Relaxed surfaces of Ga2SbAs (P-4m2)

Miller indices refer to the conventional cell with roughly a = 4.2 Å, c = 6.0 Å. A slab's termination, or an adsorbate's site, needn't be the most stable one. Unless it was free, the lattice is the bulk crystal's, which may come from another functional.

A (110) slab (5 As, 10 Ga and 5 Sb atoms), relaxed in r2SCAN+rVV10:
20
Lattice="5.8799 0 0 0 5.8787 0 0 0 28.9768" pbc="T T F"
Sb 0.196 3.174 8.317
Ga 4.385 1.324 8.365
As 2.695 5.68 8.669
Ga 1.535 1.574 10.064
Ga 4.329 4.343 10.062
Sb 5.876 0.018 11.527
As 2.944 2.948 11.582
Ga 4.303 1.463 13.026
Ga 1.581 4.445 13.013
As 2.94 0.012 14.488
Sb 0 2.96 14.488
Ga 1.577 1.463 15.95
Ga 4.299 4.445 15.964
Sb 0.004 0.018 17.45
As 2.936 2.948 17.394
Ga 4.345 1.574 18.913
Ga 1.551 4.343 18.914
As 3.185 5.68 20.307
Ga 1.495 1.324 20.612
Sb 5.684 3.174 20.66

A (210) slab (14 As, 28 Ga and 14 Sb atoms), relaxed in r2SCAN+rVV10:
56
Lattice="9.295 0 0 0 11.7597 0 0 0 27.2931" pbc="T T F"
Sb 0.744 11.148 7.112
Ga 4.905 2.198 7.944
As 2.425 9.185 7.931
As 2.698 3.099 7.99
Ga 6.685 3.854 8.557
Sb 5.455 6.122 8.569
Ga 7.986 10.56 8.557
Sb 5.596 11.591 8.848
Ga 1.13 1.424 8.9
Ga 1.043 7.881 9.365
Ga 3.818 4.367 9.819
As 8.418 2.755 9.892
Ga 3.634 10.125 9.921
As 8.262 8.786 10.176
Ga 6.498 1.431 10.846
Sb 1.852 5.846 10.776
Ga 6.312 7.282 10.75
Sb 1.936 0.045 10.964
Ga 9.258 4.25 11.689
As 4.7 2.941 11.756
As 4.584 8.761 11.757
Ga 0.076 10.228 11.912
Sb 7.414 5.854 12.644
Ga 2.736 7.427 12.707
Ga 2.863 1.618 12.792
Sb 7.407 11.695 12.786
As 0.92 2.937 13.575
Ga 5.646 4.221 13.649
Ga 5.508 10.1 13.644
As 0.939 8.817 13.718
Sb 3.747 5.816 14.507
Ga 8.291 7.498 14.501
Ga 8.419 1.547 14.586
Sb 3.74 11.734 14.649
Ga 1.783 4.349 15.381
As 6.57 2.881 15.536
As 6.455 8.821 15.537
Ga 1.896 10.13 15.604
Sb 9.218 5.925 16.329
Ga 4.656 7.311 16.448
Ga 4.842 1.402 16.543
Sb 0.007 11.726 16.517
As 2.892 2.906 17.117
Ga 7.52 4.245 17.372
As 2.736 8.635 17.401
Ga 7.336 10.247 17.474
Ga 0.816 2.001 17.928
Sb 5.558 5.711 18.445
Ga 0.729 7.303 18.393
Sb 5.699 0.242 18.724
Ga 3.168 4.681 18.736
Ga 4.469 9.733 18.736
Ga 6.249 8.078 19.349
As 8.456 8.979 19.303
As 8.729 3.305 19.362
Sb 1.115 5.268 20.181

A (310) slab (8 As, 16 Ga and 8 Sb atoms), relaxed in r2SCAN+rVV10 with the first 14 atoms held:
32
Lattice="5.8799 0 0 0 13.1452 0 0 0 26.1107" pbc="T T F"
Ga 4.309 5.915 11.084
Ga 1.571 12.488 11.084
As 2.94 3.944 11.741
Sb 0 10.516 11.741
Ga 4.309 1.972 12.398
Ga 1.571 8.544 12.398
As 2.94 0 13.055
Sb 0 6.573 13.055
Ga 1.571 4.601 13.713
Ga 4.309 11.173 13.713
Sb 0 2.629 14.37
As 2.94 9.202 14.37
Ga 1.571 0.657 15.027
Ga 4.309 7.23 15.027
Sb 5.591 9.07 7.477
Ga 1.407 10.705 8.331
Sb 5.627 5.143 8.852
Ga 1.056 7.358 9.007
As 3.122 11.997 9.17
Ga 4.276 9.852 9.741
Sb 5.715 1.168 10.212
Ga 1.091 3.418 10.273
As 2.933 7.894 10.464
As 2.745 5.399 15.747
Sb 0.015 11.808 15.712
Ga 3.886 3.272 15.921
Ga 1.483 9.685 16.326
As 2.663 1.509 17.091
Ga 3.849 12.569 17.13
Sb 0.159 7.493 17.153
Ga 4.405 9.297 17.827
As 2.668 10.772 18.305

A (320) slab (9 As, 18 Ga and 9 Sb atoms), relaxed in r2SCAN+rVV10 with the first 16 atoms held:
36
Lattice="5.8799 0 0 0 14.9878 0 0 0 26.3855" pbc="T T F"
Ga 4.309 3.459 11.175
As 2.94 10.953 11.175
Ga 1.571 6.341 11.752
Sb 0 13.835 11.752
As 2.94 1.729 12.328
Ga 4.309 9.223 12.328
Sb 0 4.612 12.905
Ga 1.571 12.106 12.905
Ga 4.309 0 13.481
As 2.94 7.494 13.481
Ga 1.571 2.882 14.057
Sb 0 10.376 14.057
Ga 4.309 5.765 14.634
As 2.94 13.258 14.634
Sb 0 1.153 15.21
Ga 1.571 8.647 15.21
Sb 5.583 11.344 8.019
Ga 1.393 13.148 8.402
As 3.09 14.613 8.91
Sb 5.621 2.149 9.152
Ga 1.466 3.919 9.536
Ga 1.063 10.046 9.916
Ga 4.264 12.685 10.004
As 3.159 5.388 10.052
Sb 5.694 7.868 10.415
Ga 1.516 0.683 10.595
As 2.722 4.236 15.803
Ga 4.325 11.573 15.827
Ga 3.846 2.245 16.44
Ga 1.469 14.265 16.363
Sb 0.229 6.644 16.546
Ga 4.389 8.429 16.895
As 2.715 10.028 16.97
Sb 0.144 12.413 17.798
As 2.622 0.83 18.024
Ga 4.357 14.286 17.976
